Relaxed structures from a DFT study of CO adsorbed on Si-terminated TaSi2(10-12)

They can include metastable forms and reference structures, such as a clean host or a free molecule. Learned potentials proposed many of the starting structures, and made any amorphous part.

A slab (COSi60Ta27), relaxed in rev-vdW-DF2 with the first 45 atoms held:
89
Lattice="14.3049 0 0 -4.6427 10.6756 0 0 0 22.5" pbc="T T F"
Si 10.787 1.638 6
Si 6.519 2.264 6.038
Si -0.298 5.197 6
Si 9.74 5.822 6.038
Si 2.923 8.755 6
Si -1.344 9.381 6.038
Si 13.721 0.529 6.488
Si 2.636 4.087 6.488
Si 5.857 7.646 6.488
Ta 8.317 0.564 6.88
Si 4.068 1.101 6.86
Ta 11.538 4.123 6.88
Si 7.289 4.66 6.86
Ta 0.454 7.681 6.88
Si 10.509 8.218 6.86
Ta 0.257 3.004 7.31
Ta 3.478 6.563 7.31
Ta 6.698 10.121 7.31
Ta 1.67 0.107 7.74
Ta 4.891 3.665 7.74
Ta 8.112 7.224 7.74
Si 9.069 3.049 7.759
Si -2.015 6.607 7.759
Si 1.205 10.166 7.759
Si 12.182 1.921 8.132
Si 1.098 5.48 8.132
Si 4.319 9.038 8.132
Si 6.761 2.045 8.581
Si 2.493 2.671 8.62
Si 9.981 5.604 8.581
Si 5.714 6.229 8.62
Si -1.103 9.162 8.581
Si 8.935 9.788 8.62
Si 9.695 0.936 9.069
Si -1.389 4.494 9.069
Si 1.831 8.053 9.069
Si 0.042 1.508 9.442
Si 3.263 5.067 9.442
Si 6.483 8.625 9.442
Ta 4.291 0.971 9.461
Ta 7.512 4.53 9.461
Ta 10.733 8.088 9.461
Ta 10.536 3.411 9.891
Ta -0.548 6.97 9.891
Ta 2.672 10.528 9.891
Ta 11.949 0.513 10.302
Si 5.05 3.444 10.336
Ta 0.861 4.076 10.297
Si 8.263 6.992 10.319
Ta 4.086 7.633 10.304
Si -2.82 10.556 10.313
Si 8.17 2.321 10.708
Si 11.399 5.884 10.696
Si 0.315 9.444 10.697
Si 2.692 2.441 11.209
Si 12.779 3.084 11.169
Si 5.904 5.986 11.246
Si 1.687 6.648 11.176
Si 4.909 10.201 11.176
Si 9.142 9.571 11.261
Si 5.642 1.365 11.73
Si 8.872 4.889 11.726
Si -2.213 8.474 11.71
Ta 0.284 1.406 12.019
Ta 3.481 4.964 12.024
Ta 6.718 8.531 12.02
Si 10.421 1.904 12.19
Si -0.68 5.479 12.203
Si 2.539 9.034 12.204
Ta 3.322 0.225 12.393
Ta 9.776 7.341 12.392
Ta 6.546 3.784 12.501
Ta 11.143 4.471 12.839
Ta 0.046 8.033 12.841
Si 12.217 0.261 12.947
Ta 7.912 0.904 12.852
Si 1.121 3.815 12.937
Si 4.33 7.364 12.953
Si 4.033 2.665 13.235
Si 7.398 6.289 13.175
Si -3.703 9.784 13.241
Si 12.773 2.643 13.57
Si 8.945 3.261 13.625
Si 1.648 6.186 13.579
Si -2.207 6.871 13.618
Si 4.875 9.729 13.581
Si 1.01 10.412 13.62
C 6.227 3.822 14.602
O 6.068 3.872 15.748

A slab (COSi60Ta27), relaxed in rev-vdW-DF2 with the first 45 atoms held:
89
Lattice="14.3049 0 0 -4.6427 10.6756 0 0 0 22.5" pbc="T T F"
Si 10.787 1.638 6
Si 6.519 2.264 6.038
Si -0.298 5.197 6
Si 9.74 5.822 6.038
Si 2.923 8.755 6
Si -1.344 9.381 6.038
Si 13.721 0.529 6.488
Si 2.636 4.087 6.488
Si 5.857 7.646 6.488
Ta 8.317 0.564 6.88
Si 4.068 1.101 6.86
Ta 11.538 4.123 6.88
Si 7.289 4.66 6.86
Ta 0.454 7.681 6.88
Si 10.509 8.218 6.86
Ta 0.257 3.004 7.31
Ta 3.478 6.563 7.31
Ta 6.698 10.121 7.31
Ta 1.67 0.107 7.74
Ta 4.891 3.665 7.74
Ta 8.112 7.224 7.74
Si 9.069 3.049 7.759
Si -2.015 6.607 7.759
Si 1.205 10.166 7.759
Si 12.182 1.921 8.132
Si 1.098 5.48 8.132
Si 4.319 9.038 8.132
Si 6.761 2.045 8.581
Si 2.493 2.671 8.62
Si 9.981 5.604 8.581
Si 5.714 6.229 8.62
Si -1.103 9.162 8.581
Si 8.935 9.788 8.62
Si 9.695 0.936 9.069
Si -1.389 4.494 9.069
Si 1.831 8.053 9.069
Si 0.042 1.508 9.442
Si 3.263 5.067 9.442
Si 6.483 8.625 9.442
Ta 4.291 0.971 9.461
Ta 7.512 4.53 9.461
Ta 10.733 8.088 9.461
Ta 10.536 3.411 9.891
Ta -0.548 6.97 9.891
Ta 2.672 10.528 9.891
Ta 11.95 0.516 10.306
Si 5.042 3.442 10.308
Ta 0.863 4.077 10.303
Si 8.27 7.005 10.309
Ta 4.085 7.634 10.303
Si -2.814 10.57 10.309
Si 8.178 2.326 10.699
Si 11.4 5.89 10.717
Si 0.312 9.445 10.695
Si 12.783 3.093 11.166
Si 5.924 6.024 11.25
Si 1.695 6.642 11.171
Si 9.146 9.582 11.249
Si 4.914 10.195 11.175
Si 2.705 2.466 11.26
Si 5.647 1.365 11.719
Si 8.885 4.929 11.712
Si -2.204 8.499 11.685
Ta 0.292 1.407 12.023
Ta 3.511 4.97 12.026
Ta 6.732 8.528 12.023
Si 10.411 1.906 12.198
Si -0.683 5.495 12.218
Si 2.539 9.037 12.207
Ta 3.325 0.239 12.384
Ta 6.543 3.799 12.375
Ta 9.763 7.368 12.389
Ta 7.911 0.896 12.838
Ta 0.049 8.032 12.842
Si 1.131 3.833 12.939
Ta 11.149 4.471 12.934
Si 4.356 7.372 12.946
Si 12.211 0.231 12.953
Si 4.148 2.667 13.245
Si 7.37 6.228 13.232
Si -3.717 9.791 13.236
Si 12.772 2.577 13.535
Si 8.82 3.267 13.552
Si 1.685 6.21 13.576
Si -2.221 6.955 13.613
Si 4.878 9.736 13.579
Si 0.997 10.429 13.62
C 11.033 4.73 15.029
O 10.969 4.848 16.179
